Relaxed crystal structures

RbCo(SO4)2 (P-1), relaxed in r2SCAN+U:
{"group": "P-1", "cell": {"a": 4.791, "b": 4.805, "c": 8.371, "alpha": 89.1, "beta": 89.07, "gamma": 60.75}, "sites": [["Rb", "1a", 0, 0, 0], ["Co", "1b", 0, 0, 0.5], ["S", "2i", 0.3302, 0.3404, 0.2987], ["O", "2i", 0.0587, 0.6466, 0.3541], ["O", "2i", 0.286, 0.07, 0.3622], ["O", "2i", 0.3338, 0.3314, 0.1252], ["O", "2i", 0.3646, 0.6977, 0.6416]]}

Rb2Co2O5 (Cmce), relaxed in r2SCAN+U:
{"group": "Cmce", "cell": {"a": 5.88, "b": 16.35, "c": 7.444}, "sites": [["Rb", "8f", 0, 0.1643, 0.5756], ["Co", "8f", 0, 0.0953, 0.1132], ["O", "8f", 0, 0.172, -0.0448], ["O", "8e", 0.25, 0.1052, 0.25], ["O", "4a", 0, 0, 0]]}

Rb3Co4O8 (P-4), relaxed in r2SCAN+U:
{"group": "P-4", "cell": {"a": 5.736, "c": 7.943}, "sites": [["Co", "1a", 0, 0, 0], ["Co", "1d", 0.5, 0.5, 0.5], ["Co", "2g", 0, 0.5, 0.242], ["Rb", "1c", 0.5, 0.5, 0], ["Rb", "2g", 0, 0.5, 0.706], ["O", "4h", 0.1012, 0.2458, 0.1292], ["O", "4h", 0.5779, 0.7401, 0.6292]]}

Rb4Co3O8 (P-4), relaxed in r2SCAN+U:
{"group": "P-4", "cell": {"a": 5.791, "c": 7.997}, "sites": [["Co", "1a", 0, 0, 0], ["Co", "2g", 0, 0.5, 0.2387], ["Rb", "1b", 0, 0, 0.5], ["Rb", "1c", 0.5, 0.5, 0], ["Rb", "2g", 0, 0.5, 0.6983], ["O", "4h", 0.1049, 0.2433, 0.1171], ["O", "4h", 0.2193, 0.6144, 0.3565]]}

Rb3Co2O5 (C2/m), relaxed in r2SCAN+U:
{"group": "C2/m", "cell": {"a": 18.881, "b": 5.877, "c": 6.843, "beta": 91.13}, "sites": [["Co", "4i", 0.0913, 0, 0.0969], ["Co", "4i", 0.5928, 0, 0.4293], ["O", "8j", 0.1006, 0.2486, 0.2475], ["O", "4i", 0.1576, 0, 0.9237], ["O", "4i", 0.6676, 0, 0.5786], ["O", "2a", 0, 0, 0], ["O", "2d", 0, 0.5, 0.5], ["Rb", "4i", 0.1909, 0, 0.534], ["Rb", "4i", 0.6903, 0, 0.9782], ["Rb", "2c", 0, 0, 0.5], ["Rb", "2b", 0, 0.5, 0]]}

Rb3Co2O5 (Cmc21), relaxed in r2SCAN+U:
{"group": "Cmc2_1", "cell": {"a": 5.875, "b": 18.488, "c": 6.851}, "sites": [["Rb", "4a", 0, 0.0418, 0], ["Rb", "4a", 0, 0.2241, 0.096], ["Rb", "4a", 0, 0.4185, 0.9331], ["Co", "4a", 0, 0.1681, 0.5961], ["Co", "4a", 0, 0.3537, 0.4177], ["O", "4a", 0, 0.1115, 0.3892], ["O", "4a", 0, 0.2635, 0.5315], ["O", "4a", 0, 0.4363, 0.5341], ["O", "8b", 0.245, 0.1498, 0.7442]]}

Rb3Co4O8 (C2), relaxed in r2SCAN+U:
{"group": "C2", "cell": {"a": 8.207, "b": 8.223, "c": 7.709, "beta": 90.38}, "sites": [["Co", "2a", 0, 0, 0], ["Co", "2b", 0, 0.4521, 0.5], ["Co", "4c", 0.7226, 0.2208, 0.2749], ["Rb", "2b", 0, -0.0041, 0.5], ["Rb", "4c", 0.7604, 0.7361, 0.1894], ["O", "4c", 0.8847, 0.1204, 0.1458], ["O", "4c", 0.1294, 0.8825, 0.1349], ["O", "4c", 0.943, 0.5871, 0.6794], ["O", "4c", 0.1741, 0.3144, 0.5421]]}

Rb3Co4O8 (P-4), relaxed in r2SCAN+U:
{"group": "P-4", "cell": {"a": 5.793, "c": 7.709}, "sites": [["Co", "1a", 0, 0, 0], ["Co", "1d", 0.5, 0.5, 0.5], ["Co", "2g", 0, 0.5, 0.2582], ["Rb", "1c", 0.5, 0.5, 0], ["Rb", "2g", 0, 0.5, 0.7194], ["O", "4h", 0.0931, 0.248, 0.1193], ["O", "4h", 0.591, 0.7427, 0.6342]]}

Rb3Co4O8 (P1), relaxed in r2SCAN+U:
{"group": "P1", "cell": {"a": 5.775, "b": 5.737, "c": 9.513, "alpha": 88.69, "beta": 106.04, "gamma": 59.66}, "sites": [["Co", "1a", 0, 0, 0], ["Co", "1a", 0.0218, 0.4548, 0.5324], ["Co", "1a", 0.774, 0.6074, 0.1579], ["Co", "1a", 0.7452, 0.0892, 0.6133], ["Rb", "1a", 0.4486, 0.26, 0.1687], ["Rb", "1a", 0.5089, 0.7254, 0.7879], ["Rb", "1a", 0.2655, 0.8337, 0.3826], ["O", "1a", 0.9097, 0.2718, 0.108], ["O", "1a", 0.856, 0.8083, 0.0412], ["O", "1a", 0.3776, 0.784, 0.074], ["O", "1a", 0.8782, 0.1372, 0.8096], ["O", "1a", 0.9634, 0.7062, 0.6452], ["O", "1a", 0.8039, 0.29, 0.498], ["O", "1a", 0.3802, 0.1729, 0.5588], ["O", "1a", 0.8567, 0.6779, 0.3363]]}

Rb2CoO3 (Cmcm), relaxed in HSE06:
{"group": "Cmcm", "cell": {"a": 12.232, "b": 6.738, "c": 5.869}, "sites": [["Rb", "8g", 0.1504, 0.2854, 0.25], ["Co", "4c", 0, 0.8378, 0.25], ["O", "4a", 0, 0, 0], ["O", "8g", 0.1201, 0.7007, 0.25]]}

Rb3Co2O5 (Cm), relaxed in r2SCAN+U:
{"group": "Cm", "cell": {"a": 18.317, "b": 5.858, "c": 6.892, "beta": 90.54}, "sites": [["Rb", "2a", 0, 0, 0], ["Rb", "2a", 0.0805, 0, 0.4969], ["Rb", "2a", 0.2629, 0, 0.5857], ["Rb", "2a", 0.4558, 0, 0.4299], ["Rb", "2a", 0.6244, 0, 0.9208], ["Rb", "2a", 0.8168, 0, 0.0955], ["Co", "2a", 0.2096, 0, 0.0778], ["Co", "2a", 0.3946, 0, 0.9234], ["Co", "2a", 0.685, 0, 0.3974], ["Co", "2a", 0.8684, 0, 0.601], ["O", "2a", 0.1489, 0, 0.8812], ["O", "2a", 0.3086, 0, 0.0561], ["O", "2a", 0.48, 0, 0.031], ["O", "2a", 0.6056, 0, 0.5328], ["O", "2a", 0.7706, 0, 0.5402], ["O", "2a", 0.9238, 0, 0.394], ["O", "4b", 0.1866, 0.2474, 0.2512], ["O", "4b", 0.3875, 0.2539, 0.7462]]}
